Relaxed structures from a DFT study of the fcc Cu(111) / 11 atomic planes of N-terminated rock-salt TiN(111) / fcc Cu(111) junction

They can include metastable forms and reference structures, such as a clean host or a free molecule. Learned potentials proposed many of the starting structures, and made any amorphous part.

The stack (Cu130N54Ti45), relaxed in r2SCAN under constraints:
229
Lattice="9.0703 0 0 -4.5351 7.8551 0 0 0 45" pbc="T T F"
Cu -0.009 0.071 6.5
Cu 6.62 0.676 6.5
Cu 4.178 1.28 6.5
Cu 1.736 1.884 6.5
Cu -0.706 2.488 6.5
Cu 5.922 3.093 6.5
Cu 3.48 3.697 6.5
Cu 1.038 4.301 6.5
Cu -1.404 4.905 6.5
Cu 5.224 5.51 6.5
Cu 2.782 6.114 6.5
Cu 0.34 6.718 6.5
Cu -2.102 7.322 6.5
Cu 5.224 0.273 8.572
Cu 2.782 0.877 8.572
Cu 0.34 1.481 8.572
Cu 6.968 2.086 8.572
Cu 4.526 2.69 8.572
Cu 2.084 3.294 8.572
Cu -0.357 3.898 8.572
Cu 6.271 4.503 8.572
Cu 3.829 5.107 8.572
Cu 1.387 5.711 8.572
Cu -1.055 6.315 8.572
Cu -3.497 6.92 8.572
Cu 3.131 7.524 8.572
Cu 1.38 0.458 10.638
Cu 8.011 1.075 10.635
Cu 5.569 1.689 10.628
Cu 3.126 2.282 10.626
Cu 0.69 2.882 10.628
Cu -1.748 3.496 10.637
Cu 4.869 4.099 10.627
Cu 2.423 4.702 10.627
Cu -0.014 5.308 10.641
Cu -2.456 5.905 10.642
Cu 4.162 6.511 10.629
Cu 1.72 7.126 10.636
Cu -0.717 7.722 10.64
Cu 9.034 0.052 12.71
Cu 6.61 0.699 12.705
Cu 4.188 1.289 12.697
Cu 1.738 1.845 12.696
Cu -0.692 2.479 12.708
Cu 5.934 3.121 12.698
Cu 3.465 3.696 12.69
Cu 1.023 4.279 12.701
Cu -1.397 4.913 12.735
Cu 5.192 5.52 12.702
Cu 2.732 6.121 12.699
Cu 0.312 6.729 12.731
Cu -2.113 7.296 12.736
Cu 2.871 0.85 14.734
Cu 4.566 2.738 14.706
Cu 2.07 3.214 14.707
Cu 6.224 4.605 14.741
Cu 3.739 5.135 14.71
Cu 1.306 5.636 14.744
Cu 5.282 0.286 14.782
Cu 0.345 1.427 14.759
Cu 6.986 2.132 14.757
Cu -0.4 3.842 14.801
Cu -3.543 6.965 14.802
Cu 3.072 7.533 14.771
Cu -1.056 6.317 14.905
N 0.383 0.228 16.473
N 3.416 0.212 16.513
N 6.449 0.207 16.477
N -1.139 2.829 16.477
N 0.375 5.449 16.493
N -2.642 5.469 16.506
N 1.887 2.835 16.577
N 4.925 2.827 16.582
N 3.411 5.464 16.574
Ti 0.386 1.955 17.519
Ti 3.407 1.968 17.472
Ti 6.438 1.967 17.514
Ti -1.126 4.571 17.478
Ti 1.901 4.58 17.471
Ti 4.916 4.579 17.47
Ti -2.652 7.203 17.495
Ti 0.392 7.213 17.48
Ti 3.405 7.204 17.526
N 1.896 1.085 18.811
N 4.922 1.078 18.81
N 7.942 1.09 18.807
N 0.374 3.715 18.809
N 3.406 3.71 18.824
N 6.436 3.713 18.81
N -1.126 6.326 18.803
N 1.889 6.329 18.811
N 4.926 6.333 18.811
Ti 0.381 0.222 20.028
Ti 3.401 0.22 20.013
Ti 6.437 0.222 20.024
Ti -1.128 2.83 20.022
Ti 1.888 2.834 20.017
Ti 4.92 2.83 20.015
Ti -2.639 5.452 20.011
Ti 0.383 5.458 20.008
Ti 3.415 5.457 20.015
N 0.386 1.966 21.226
N 3.408 1.965 21.222
N 6.427 1.965 21.226
N -1.127 4.583 21.22
N 1.896 4.582 21.219
N 4.919 4.58 21.222
N -2.637 7.197 21.221
N 0.382 7.198 21.219
N 3.405 7.196 21.225
Ti 1.898 1.089 22.431
Ti 4.919 1.086 22.437
Ti 7.944 1.093 22.43
Ti 0.382 3.709 22.437
Ti 3.408 3.707 22.437
Ti 6.429 3.711 22.436
Ti -1.13 6.328 22.441
Ti 1.893 6.326 22.441
Ti 4.919 6.332 22.434
N 1.895 2.834 23.65
N 0.381 5.455 23.646
N 3.411 5.455 23.646
N 0.385 0.22 23.655
N 3.405 0.221 23.653
N 6.431 0.223 23.651
N -1.131 2.835 23.652
N 4.92 2.836 23.651
N -2.641 5.454 23.651
Ti 1.897 4.587 24.843
Ti 0.385 1.963 24.86
Ti 3.405 1.966 24.861
Ti 6.426 1.963 24.86
Ti -1.12 4.582 24.854
Ti 4.918 4.587 24.855
Ti -2.633 7.197 24.864
Ti 0.383 7.197 24.851
Ti 3.4 7.194 24.852
N 1.897 1.087 26.069
N 4.911 1.082 26.063
N 7.949 1.087 26.058
N 0.391 3.706 26.059
N 3.403 3.707 26.06
N 6.429 3.713 26.05
N -1.133 6.335 26.067
N 1.898 6.329 26.065
N 4.919 6.339 26.065
Ti 3.401 5.445 27.348
Ti 0.387 5.458 27.338
Ti 0.375 0.214 27.393
Ti 3.418 0.217 27.403
Ti 6.435 0.213 27.373
Ti -1.133 2.841 27.402
Ti 4.916 2.836 27.4
Ti 1.887 2.851 27.368
Ti -2.639 5.445 27.399
N 0.394 1.976 28.346
N 6.427 1.958 28.281
N -1.117 4.585 28.307
N 4.91 4.589 28.307
N 3.402 1.959 28.358
N 1.905 4.588 28.411
N -2.653 7.205 28.404
N 0.388 7.175 28.385
N 3.405 7.202 28.386
Cu 2.065 0.963 29.988
Cu 4.785 7.026 30.04
Cu 4.533 0.296 30.11
Cu -0.335 1.663 30.135
Cu 3.796 2.685 30.144
Cu 1.351 3.439 30.08
Cu 3.042 5.166 30.106
Cu 0.631 5.834 30.085
Cu -1.89 6.42 30.109
Cu 2.454 7.619 30.132
Cu 6.272 2.159 30.171
Cu -1.139 4.069 30.161
Cu 5.437 4.564 30.158
Cu 0.656 0.558 32.135
Cu 2.359 2.368 32.142
Cu -1.451 7.833 32.145
Cu 7.303 1.171 32.178
Cu 4.841 1.759 32.177
Cu -0.061 3.012 32.173
Cu 6.563 3.593 32.182
Cu 4.102 4.163 32.177
Cu 1.669 4.805 32.163
Cu -0.763 5.44 32.166
Cu -3.212 5.999 32.163
Cu 3.45 6.586 32.159
Cu 1.018 7.22 32.17
Cu 8.324 0.158 34.235
Cu 5.881 0.771 34.246
Cu 3.427 1.377 34.234
Cu 0.983 1.976 34.232
Cu -1.453 2.584 34.246
Cu 5.173 3.183 34.247
Cu 2.721 3.785 34.236
Cu 0.285 4.402 34.241
Cu -2.151 5.003 34.242
Cu 4.477 5.594 34.242
Cu 2.039 6.207 34.237
Cu -0.404 6.823 34.236
Cu -2.847 7.416 34.23
Cu 4.474 0.363 36.3
Cu 2.032 0.967 36.3
Cu -0.41 1.571 36.3
Cu 6.218 2.176 36.3
Cu 3.776 2.78 36.3
Cu 1.334 3.384 36.3
Cu -1.108 3.988 36.3
Cu 5.52 4.593 36.3
Cu 3.078 5.197 36.3
Cu 0.636 5.801 36.3
Cu -1.806 6.405 36.3
Cu 4.822 7.009 36.3
Cu 2.38 7.614 36.3
Cu 0.636 0.564 38.372
Cu 7.264 1.169 38.372
Cu 4.822 1.773 38.372
Cu 2.38 2.377 38.372
Cu -0.062 2.981 38.372
Cu 6.567 3.585 38.372
Cu 4.125 4.19 38.372
Cu 1.683 4.794 38.372
Cu -0.759 5.398 38.372
Cu -3.201 6.002 38.372
Cu 3.427 6.607 38.372
Cu 0.985 7.211 38.372
Cu -1.457 7.815 38.372

The stack (Cu130N54Ti45), relaxed in r2SCAN under constraints:
229
Lattice="9.0703 0 0 -4.5351 7.8551 0 0 0 45" pbc="T T F"
Cu -0.009 0.071 6.5
Cu 6.62 0.676 6.5
Cu 4.178 1.28 6.5
Cu 1.736 1.884 6.5
Cu -0.706 2.488 6.5
Cu 5.922 3.093 6.5
Cu 3.48 3.697 6.5
Cu 1.038 4.301 6.5
Cu -1.404 4.905 6.5
Cu 5.224 5.51 6.5
Cu 2.782 6.114 6.5
Cu 0.34 6.718 6.5
Cu -2.102 7.322 6.5
Cu 5.224 0.273 8.572
Cu 2.782 0.877 8.572
Cu 0.34 1.481 8.572
Cu 6.968 2.086 8.572
Cu 4.526 2.69 8.572
Cu 2.084 3.294 8.572
Cu -0.357 3.898 8.572
Cu 6.271 4.503 8.572
Cu 3.829 5.107 8.572
Cu 1.387 5.711 8.572
Cu -1.055 6.315 8.572
Cu -3.497 6.92 8.572
Cu 3.131 7.524 8.572
Cu 1.391 0.465 10.633
Cu 8.023 1.082 10.635
Cu 5.571 1.681 10.625
Cu 3.13 2.281 10.627
Cu 0.694 2.889 10.64
Cu -1.753 3.489 10.636
Cu 4.864 4.096 10.626
Cu 2.425 4.707 10.636
Cu -0.012 5.303 10.64
Cu -2.457 5.899 10.633
Cu 4.171 6.518 10.635
Cu 1.732 7.125 10.631
Cu -0.708 7.714 10.631
Cu 0.009 0.078 12.713
Cu 6.642 0.701 12.693
Cu 4.182 1.26 12.69
Cu 1.742 1.857 12.705
Cu -0.682 2.503 12.728
Cu 5.904 3.105 12.692
Cu 3.45 3.689 12.696
Cu 1.031 4.305 12.728
Cu -1.413 4.892 12.718
Cu 5.188 5.511 12.699
Cu 2.766 6.135 12.713
Cu 0.351 6.71 12.714
Cu -2.101 7.28 12.708
Cu 5.317 0.278 14.712
Cu 2.806 0.787 14.717
Cu 6.962 2.183 14.717
Cu 4.479 2.669 14.699
Cu 6.2 4.568 14.738
Cu 3.765 5.077 14.744
Cu 0.33 1.467 14.821
Cu 2.022 3.203 14.753
Cu -0.388 3.947 14.837
Cu 1.441 5.691 14.832
Cu -0.991 6.312 14.78
Cu -3.51 6.903 14.792
Cu 3.184 7.56 14.753
N 2.732 0.088 16.535
N 8.796 0.091 16.461
N 1.214 2.691 16.498
N 7.283 2.711 16.55
N -0.278 5.334 16.458
N 2.747 5.331 16.483
N 5.763 5.358 16.502
N 5.772 0.091 16.569
N 4.256 2.719 16.59
Ti -0.277 1.829 17.518
Ti 2.75 1.832 17.472
Ti 5.768 1.843 17.468
Ti -1.808 4.457 17.47
Ti 1.236 4.456 17.454
Ti 4.253 4.465 17.498
Ti -3.308 7.074 17.542
Ti -0.285 7.084 17.479
Ti 2.749 7.09 17.504
N 1.228 0.97 18.812
N 4.251 0.962 18.819
N 7.284 0.965 18.814
N -0.277 3.592 18.801
N 2.731 3.59 18.805
N 5.772 3.595 18.811
N -1.785 6.2 18.805
N 1.231 6.192 18.8
N 4.251 6.205 18.806
Ti 2.737 0.096 20.019
Ti 5.768 0.093 20.011
Ti 8.788 0.087 20.028
Ti 1.237 2.714 20.01
Ti 4.258 2.717 20.01
Ti 7.276 2.714 20.012
Ti -0.284 5.331 20.002
Ti 2.747 5.336 20.013
Ti 5.766 5.334 20.023
N -0.28 1.843 21.218
N 2.746 1.842 21.218
N 5.766 1.84 21.219
N -1.789 4.457 21.217
N 1.23 4.459 21.215
N 4.253 4.455 21.22
N -3.3 7.078 21.224
N -0.278 7.077 21.219
N 2.739 7.076 21.223
Ti 1.232 0.969 22.436
Ti 4.255 0.97 22.433
Ti 7.278 0.969 22.433
Ti -0.281 3.588 22.439
Ti 2.743 3.587 22.434
Ti 5.767 3.589 22.427
Ti -1.789 6.202 22.433
Ti 1.234 6.202 22.436
Ti 4.258 6.204 22.427
N 2.746 0.094 23.647
N 5.766 0.095 23.647
N 8.789 0.092 23.647
N 1.234 2.716 23.642
N 4.259 2.715 23.648
N 7.275 2.714 23.646
N -0.28 5.337 23.647
N 2.746 5.334 23.65
N 5.767 5.332 23.652
Ti -0.273 1.841 24.838
Ti 2.742 1.844 24.846
Ti 1.225 4.455 24.846
Ti 5.77 1.841 24.857
Ti -1.787 4.46 24.855
Ti 4.254 4.454 24.863
Ti -3.303 7.082 24.853
Ti -0.279 7.079 24.855
Ti 2.745 7.078 24.855
N 1.236 6.202 26.048
N 1.231 0.965 26.06
N 4.251 0.979 26.056
N 7.283 0.972 26.054
N -0.284 3.584 26.057
N 2.752 3.588 26.062
N 5.764 3.592 26.066
N -1.8 6.199 26.06
N 4.268 6.199 26.063
Ti 1.234 2.71 27.326
Ti 2.738 0.095 27.367
Ti 5.767 0.095 27.399
Ti 8.785 0.107 27.36
Ti 4.25 2.698 27.397
Ti 7.293 2.709 27.353
Ti -0.269 5.333 27.394
Ti 2.737 5.331 27.389
Ti 5.773 5.335 27.408
N 5.769 1.845 28.329
N 1.233 4.447 28.317
N -0.284 7.084 28.278
N 2.753 7.079 28.292
N -0.275 1.839 28.403
N 2.72 1.853 28.379
N -1.781 4.437 28.366
N 4.261 4.464 28.401
N -3.296 7.082 28.384
Cu -1.065 3.019 30.045
Cu 5.504 3.647 30.004
Cu 4.89 6.112 30.047
Cu -0.392 0.691 30.116
Cu 6.152 1.269 30.146
Cu 3.718 1.812 30.118
Cu 1.386 2.425 30.076
Cu 3.155 4.317 30.103
Cu -1.734 5.36 30.119
Cu -2.49 7.817 30.12
Cu 0.752 4.831 30.153
Cu 2.438 6.754 30.157
Cu -0.055 7.223 30.167
Cu 6.596 2.668 32.134
Cu 4.165 3.23 32.146
Cu 5.886 5.052 32.136
Cu 7.282 0.258 32.174
Cu 4.83 0.816 32.175
Cu 2.395 1.403 32.167
Cu -0.025 2.057 32.153
Cu 1.75 3.832 32.162
Cu -0.706 4.444 32.162
Cu 3.466 5.674 32.159
Cu 1.029 6.261 32.177
Cu -1.443 6.84 32.17
Cu -3.896 7.475 32.157
Cu 3.45 0.412 34.241
Cu 1.006 1.024 34.233
Cu 7.64 1.641 34.231
Cu 5.202 2.232 34.231
Cu 2.764 2.828 34.234
Cu 0.323 3.444 34.235
Cu -2.126 4.051 34.227
Cu 4.501 4.646 34.227
Cu 2.065 5.25 34.238
Cu -0.381 5.857 34.24
Cu -2.835 6.46 34.231
Cu 3.796 7.07 34.238
Cu 1.36 7.672 34.243
Cu 2.054 0.009 36.296
Cu 8.683 0.613 36.296
Cu 6.241 1.217 36.296
Cu 3.799 1.821 36.296
Cu 1.357 2.426 36.296
Cu -1.085 3.03 36.296
Cu 5.543 3.634 36.296
Cu 3.101 4.238 36.296
Cu 0.659 4.842 36.296
Cu -1.783 5.447 36.296
Cu 4.845 6.051 36.296
Cu 2.403 6.655 36.296
Cu -0.039 7.259 36.296
Cu 7.287 0.21 38.368
Cu 4.845 0.814 38.368
Cu 2.403 1.418 38.368
Cu -0.039 2.023 38.368
Cu 6.589 2.627 38.368
Cu 4.147 3.231 38.368
Cu 1.705 3.835 38.368
Cu -0.737 4.44 38.368
Cu 5.892 5.044 38.368
Cu 3.45 5.648 38.368
Cu 1.008 6.252 38.368
Cu -1.434 6.857 38.368
Cu -3.876 7.461 38.368

The stack (Cu130N54Ti45), relaxed in r2SCAN under constraints:
229
Lattice="9.0703 0 0 -4.5351 7.8551 0 0 0 45" pbc="T T F"
Cu 5.233 0.201 6.5
Cu 2.791 0.806 6.5
Cu 0.349 1.41 6.5
Cu 6.977 2.014 6.5
Cu 4.535 2.618 6.5
Cu 2.093 3.223 6.5
Cu -0.349 3.827 6.5
Cu 6.279 4.431 6.5
Cu 3.837 5.035 6.5
Cu 1.395 5.64 6.5
Cu -1.047 6.244 6.5
Cu -3.489 6.848 6.5
Cu 3.14 7.452 6.5
Cu 1.395 0.403 8.572
Cu 8.024 1.007 8.572
Cu 5.582 1.611 8.572
Cu 3.14 2.216 8.572
Cu 0.698 2.82 8.572
Cu -1.744 3.424 8.572
Cu 4.884 4.028 8.572
Cu 2.442 4.632 8.572
Cu 0 5.237 8.572
Cu -2.442 5.841 8.572
Cu 4.186 6.445 8.572
Cu 1.744 7.049 8.572
Cu -0.698 7.654 8.572
Cu 6.616 0.597 10.627
Cu 4.171 1.21 10.638
Cu 1.738 1.81 10.643
Cu -0.706 2.402 10.637
Cu 5.92 3.015 10.635
Cu 3.483 3.629 10.633
Cu 1.042 4.222 10.632
Cu -1.395 4.82 10.631
Cu 5.239 5.437 10.636
Cu 2.79 6.042 10.627
Cu 0.344 6.64 10.626
Cu -2.092 7.248 10.639
Cu 4.535 7.849 10.638
Cu 5.193 0.198 12.694
Cu 2.765 0.808 12.738
Cu 0.342 1.394 12.727
Cu 6.943 2.004 12.705
Cu 4.502 2.634 12.717
Cu 2.098 3.228 12.713
Cu -0.347 3.787 12.712
Cu 6.285 4.408 12.709
Cu 3.858 5.059 12.698
Cu 1.402 5.636 12.692
Cu -1.049 6.209 12.697
Cu -3.471 6.851 12.725
Cu 3.126 7.467 12.698
Cu 5.498 1.615 14.734
Cu 2.526 4.665 14.721
Cu 0.047 5.168 14.711
Cu 4.164 6.525 14.738
Cu 1.7 7.084 14.703
Cu -0.775 7.561 14.728
Cu 7.967 1.08 14.769
Cu 3.151 2.186 14.84
Cu 0.78 2.803 14.776
Cu -1.734 3.398 14.793
Cu 4.906 4.047 14.782
Cu -2.459 5.767 14.768
Cu 1.348 0.378 14.872
N 1.662 2.083 16.468
N 4.665 2.092 16.495
N 7.685 2.112 16.489
N 6.164 4.696 16.465
N 4.672 7.327 16.495
N 0.124 4.704 16.572
N 3.171 4.698 16.55
N -1.384 7.319 16.551
N 1.649 7.327 16.593
Ti 0.126 1.218 17.455
Ti 3.167 1.217 17.497
Ti 6.171 1.218 17.491
Ti -1.385 3.833 17.53
Ti 1.646 3.847 17.47
Ti 4.673 3.84 17.539
Ti -2.88 6.437 17.501
Ti 0.137 6.45 17.474
Ti 3.16 6.452 17.482
N 1.638 0.348 18.804
N 4.663 0.348 18.818
N 7.702 0.352 18.807
N 0.138 2.953 18.805
N 3.153 2.954 18.812
N 6.178 2.959 18.81
N -1.387 5.579 18.815
N 1.649 5.574 18.822
N 4.671 5.583 18.812
Ti 1.637 2.091 20.007
Ti 4.676 2.091 20.025
Ti 7.688 2.088 20.017
Ti 0.126 4.711 20.019
Ti 3.157 4.703 20.021
Ti 6.179 4.706 20.033
Ti -1.381 7.321 20.017
Ti 1.645 7.327 20.014
Ti 4.671 7.322 20.01
N 0.134 1.214 21.22
N 3.154 1.215 21.22
N 6.18 1.212 21.225
N -1.376 3.833 21.226
N 1.643 3.833 21.221
N 4.664 3.834 21.227
N -2.892 6.456 21.225
N 0.136 6.453 21.223
N 3.154 6.454 21.223
Ti 1.644 0.343 22.443
Ti 4.667 0.341 22.438
Ti 7.692 0.347 22.438
Ti 0.132 2.962 22.439
Ti 3.155 2.96 22.443
Ti 6.179 2.964 22.433
Ti -1.38 5.582 22.431
Ti 1.643 5.577 22.437
Ti 4.668 5.584 22.436
N 1.64 2.091 23.649
N 4.671 2.089 23.648
N 3.154 4.712 23.649
N 7.692 2.09 23.653
N 0.13 4.711 23.655
N 6.181 4.71 23.655
N -1.379 7.324 23.652
N 1.645 7.326 23.652
N 4.665 7.327 23.652
Ti 3.156 1.22 24.845
Ti 4.658 3.834 24.848
Ti 0.139 1.215 24.857
Ti 6.178 1.222 24.855
Ti -1.373 3.833 24.865
Ti 1.648 3.835 24.856
Ti -2.891 6.458 24.86
Ti 0.13 6.457 24.867
Ti 3.153 6.452 24.859
N 1.654 0.345 26.062
N 4.664 0.341 26.064
N 7.686 0.349 26.051
N 0.129 2.974 26.068
N 3.156 2.966 26.066
N 6.18 2.972 26.061
N -1.375 5.58 26.07
N 1.633 5.574 26.068
N 4.671 5.577 26.058
Ti 4.661 2.088 27.338
Ti 1.647 2.096 27.354
Ti 7.689 2.081 27.404
Ti 0.137 4.707 27.414
Ti 3.163 4.709 27.371
Ti 6.168 4.705 27.372
Ti -1.39 7.343 27.387
Ti 1.642 7.331 27.397
Ti 4.664 7.331 27.402
N 0.141 1.221 28.293
N 6.167 1.228 28.316
N -2.887 6.459 28.333
N 3.151 6.451 28.289
N 3.175 1.232 28.399
N -1.402 3.842 28.388
N 1.646 3.821 28.392
N 4.665 3.838 28.395
N 0.129 6.451 28.388
Cu 6.089 3.814 30.042
Cu -1.177 5.644 29.995
Cu 2.649 0.256 30.11
Cu 4.345 1.969 30.094
Cu 1.904 2.633 30.105
Cu -0.61 3.218 30.117
Cu 3.746 4.395 30.13
Cu 1.275 4.948 30.084
Cu -3.571 6.301 30.147
Cu 0.564 7.345 30.129
Cu 0.151 0.845 30.169
Cu 6.74 1.339 30.158
Cu 3.034 6.778 30.168
Cu -0.159 4.627 32.144
Cu -2.58 5.205 32.136
Cu -0.878 7.023 32.149
Cu 7.854 0.379 32.183
Cu 5.392 0.96 32.174
Cu 2.964 1.612 32.17
Cu 0.525 2.229 32.171
Cu 7.149 2.787 32.166
Cu 4.743 3.384 32.159
Cu 2.304 4.023 32.167
Cu 4.063 5.817 32.18
Cu 1.595 6.409 32.173
Cu -3.3 7.661 32.179
Cu 4.012 0.584 34.239
Cu 1.576 1.2 34.246
Cu -0.862 1.797 34.245
Cu 5.767 2.391 34.243
Cu 3.329 3.007 34.239
Cu 0.886 3.619 34.237
Cu -1.556 4.21 34.232
Cu 5.081 4.81 34.236
Cu 2.636 5.425 34.246
Cu 0.182 6.027 34.234
Cu -2.26 6.627 34.235
Cu 4.374 7.235 34.249
Cu 1.926 7.835 34.246
Cu 2.622 0.183 36.302
Cu 0.18 0.787 36.302
Cu 6.808 1.391 36.302
Cu 4.366 1.995 36.302
Cu 1.924 2.6 36.302
Cu -0.518 3.204 36.302
Cu 6.111 3.808 36.302
Cu 3.669 4.412 36.302
Cu 1.227 5.016 36.302
Cu -1.215 5.621 36.302
Cu 5.413 6.225 36.302
Cu 2.971 6.829 36.302
Cu 0.529 7.433 36.302
Cu 7.855 0.384 38.374
Cu 5.413 0.988 38.374
Cu 2.971 1.592 38.374
Cu 0.529 2.197 38.374
Cu 7.157 2.801 38.374
Cu 4.715 3.405 38.374
Cu 2.273 4.009 38.374
Cu -0.169 4.614 38.374
Cu -2.611 5.218 38.374
Cu 4.017 5.822 38.374
Cu 1.575 6.426 38.374
Cu -0.867 7.031 38.374
Cu -3.309 7.635 38.374

The stack (Cu129N54Ti45), relaxed in r2SCAN under constraints:
228
Lattice="9.0703 0 0 -4.5351 7.8551 0 0 0 45" pbc="T T F"
Cu -0.009 0.071 6.5
Cu 6.62 0.676 6.5
Cu 4.178 1.28 6.5
Cu 1.736 1.884 6.5
Cu -0.706 2.488 6.5
Cu 5.922 3.093 6.5
Cu 3.48 3.697 6.5
Cu 1.038 4.301 6.5
Cu -1.404 4.905 6.5
Cu 5.224 5.51 6.5
Cu 2.782 6.114 6.5
Cu 0.34 6.718 6.5
Cu -2.102 7.322 6.5
Cu 5.224 0.273 8.572
Cu 2.782 0.877 8.572
Cu 0.34 1.481 8.572
Cu 6.968 2.086 8.572
Cu 4.526 2.69 8.572
Cu 2.084 3.294 8.572
Cu -0.357 3.898 8.572
Cu 6.271 4.503 8.572
Cu 3.829 5.107 8.572
Cu 1.387 5.711 8.572
Cu -1.055 6.315 8.572
Cu -3.497 6.92 8.572
Cu 3.131 7.524 8.572
Cu 1.375 0.462 10.633
Cu 8.001 1.065 10.632
Cu 5.564 1.687 10.634
Cu 3.12 2.283 10.632
Cu 0.686 2.878 10.622
Cu -1.75 3.491 10.633
Cu 4.872 4.102 10.625
Cu 2.422 4.698 10.631
Cu -0.014 5.309 10.638
Cu -2.455 5.907 10.635
Cu 4.167 6.505 10.634
Cu 1.715 7.118 10.627
Cu -0.718 7.726 10.636
Cu 9.025 0.058 12.709
Cu 6.575 0.696 12.705
Cu 4.181 1.298 12.71
Cu 1.726 1.854 12.71
Cu -0.72 2.441 12.693
Cu 5.949 3.11 12.701
Cu 3.487 3.706 12.692
Cu 1.014 4.266 12.695
Cu -1.406 4.889 12.716
Cu 5.222 5.518 12.716
Cu 2.734 6.125 12.693
Cu 0.302 6.734 12.732
Cu -2.117 7.315 12.712
Cu 4.636 2.721 14.702
Cu 2.132 3.259 14.693
Cu -0.459 3.744 14.715
Cu 3.772 5.19 14.696
Cu 1.288 5.638 14.701
Cu 3.037 7.622 14.716
Cu 5.237 0.273 14.838
Cu 2.877 0.86 14.762
Cu 0.345 1.473 14.784
Cu 6.222 4.529 14.794
Cu -1.123 6.241 14.805
Cu -3.548 7 14.788
N 3.849 0.342 16.462
N 6.838 0.332 16.456
N 0.803 0.358 16.46
N -0.691 2.959 16.48
N 5.346 2.976 16.485
N -2.223 5.579 16.453
N 2.315 2.96 16.563
N 0.804 5.589 16.55
N 3.835 5.584 16.561
Ti 6.859 2.091 17.386
Ti -0.694 4.697 17.45
Ti 2.318 4.71 17.432
Ti -2.215 7.333 17.419
Ti 0.805 2.092 17.496
Ti 3.836 2.107 17.453
Ti 5.343 4.708 17.487
Ti 0.809 7.332 17.506
Ti 3.814 7.329 17.457
N 2.323 1.208 18.777
N 5.347 1.22 18.772
N 8.359 1.218 18.769
N -2.214 3.834 18.771
N 0.802 3.838 18.794
N 3.835 3.835 18.794
N -3.722 6.463 18.777
N -0.714 6.456 18.778
N 2.319 6.46 18.794
Ti 0.814 0.336 19.987
Ti 3.816 0.35 19.988
Ti 6.862 0.364 19.987
Ti 5.352 2.948 19.984
Ti -0.721 2.962 19.985
Ti 2.321 2.964 19.991
Ti -2.208 5.593 19.982
Ti 0.806 5.579 19.992
Ti 3.828 5.582 19.989
N 0.806 2.091 21.19
N 3.832 2.093 21.191
N 6.853 2.092 21.195
N -0.706 4.709 21.191
N 2.319 4.71 21.192
N 5.343 4.711 21.189
N -2.217 7.327 21.19
N 0.806 7.327 21.188
N 3.829 7.328 21.189
Ti 2.321 1.215 22.4
Ti 5.341 1.218 22.399
Ti 8.364 1.221 22.399
Ti 0.809 3.84 22.404
Ti 3.828 3.835 22.405
Ti 6.853 3.836 22.4
Ti -3.727 6.463 22.405
Ti -0.713 6.456 22.406
Ti 2.319 6.454 22.41
N 0.807 0.349 23.62
N 3.829 0.349 23.621
N 6.852 0.352 23.617
N -0.708 2.965 23.619
N 2.317 2.963 23.619
N 5.342 2.965 23.62
N -2.217 5.582 23.619
N 0.802 5.583 23.615
N 3.832 5.582 23.613
Ti 0.805 2.09 24.826
Ti 3.826 2.096 24.831
Ti 6.849 2.089 24.829
Ti -0.699 4.711 24.825
Ti 2.319 4.715 24.816
Ti 5.34 4.719 24.82
Ti -2.215 7.327 24.832
Ti 0.808 7.326 24.817
Ti 3.824 7.324 24.815
N -0.702 1.216 26.026
N 2.319 1.219 26.036
N 5.331 1.212 26.031
N 0.814 3.836 26.027
N 3.824 3.834 26.029
N 6.85 3.839 26.016
N -3.731 6.467 26.03
N -0.71 6.464 26.032
N 2.316 6.458 26.031
Ti 0.792 0.34 27.346
Ti 6.857 0.343 27.328
Ti 2.307 2.979 27.348
Ti 0.806 5.589 27.316
Ti 3.821 5.578 27.311
Ti 3.836 0.344 27.365
Ti -0.713 2.968 27.369
Ti 5.338 2.967 27.366
Ti -2.22 5.576 27.368
N 0.812 2.099 28.317
N 3.824 2.084 28.34
N 6.846 2.086 28.254
N -0.698 4.713 28.262
N 5.33 4.719 28.27
N 2.33 4.72 28.367
N -2.237 7.335 28.35
N 0.805 7.311 28.359
N 3.82 7.333 28.362
Cu 2.421 1.215 29.933
Cu -3.923 7.251 30.018
Cu 4.888 0.542 30.051
Cu 0.035 1.892 30.103
Cu 6.65 2.381 30.132
Cu 4.174 2.925 30.099
Cu 1.726 3.689 30.054
Cu -0.762 4.3 30.131
Cu 5.818 4.787 30.127
Cu 3.415 5.403 30.066
Cu 0.986 6.082 30.068
Cu -1.534 6.663 30.089
Cu 2.814 7.846 30.085
Cu 3.447 0.219 32.103
Cu 1.024 0.792 32.098
Cu 7.67 1.404 32.141
Cu 5.206 1.997 32.137
Cu 2.726 2.606 32.104
Cu 0.306 3.247 32.138
Cu -2.141 3.825 32.146
Cu 4.465 4.4 32.138
Cu 2.031 5.047 32.129
Cu -0.403 5.674 32.136
Cu -2.852 6.231 32.132
Cu 3.808 6.824 32.124
Cu 1.376 7.464 32.13
Cu 8.684 0.395 34.198
Cu 6.24 1.009 34.208
Cu 3.787 1.614 34.194
Cu 1.344 2.212 34.194
Cu -1.092 2.82 34.209
Cu 5.532 3.421 34.209
Cu 3.08 4.023 34.198
Cu 0.643 4.639 34.206
Cu -1.793 5.238 34.207
Cu 4.835 5.831 34.205
Cu 2.396 6.446 34.2
Cu -0.046 7.061 34.198
Cu -2.487 7.652 34.193
Cu 4.828 0.6 36.262
Cu 2.386 1.204 36.262
Cu -0.056 1.808 36.262
Cu 6.572 2.412 36.262
Cu 4.13 3.017 36.262
Cu 1.688 3.621 36.262
Cu -0.754 4.225 36.262
Cu 5.875 4.829 36.262
Cu 3.433 5.434 36.262
Cu 0.991 6.038 36.262
Cu -1.451 6.642 36.262
Cu -3.893 7.246 36.262
Cu 2.735 7.85 36.262
Cu 3.433 0.197 38.334
Cu 0.991 0.801 38.334
Cu 7.619 1.405 38.334
Cu 5.177 2.009 38.334
Cu 2.735 2.614 38.334
Cu 0.293 3.218 38.334
Cu -2.149 3.822 38.334
Cu 4.479 4.426 38.334
Cu 2.037 5.031 38.334
Cu -0.405 5.635 38.334
Cu -2.847 6.239 38.334
Cu 3.782 6.843 38.334
Cu 1.34 7.448 38.334
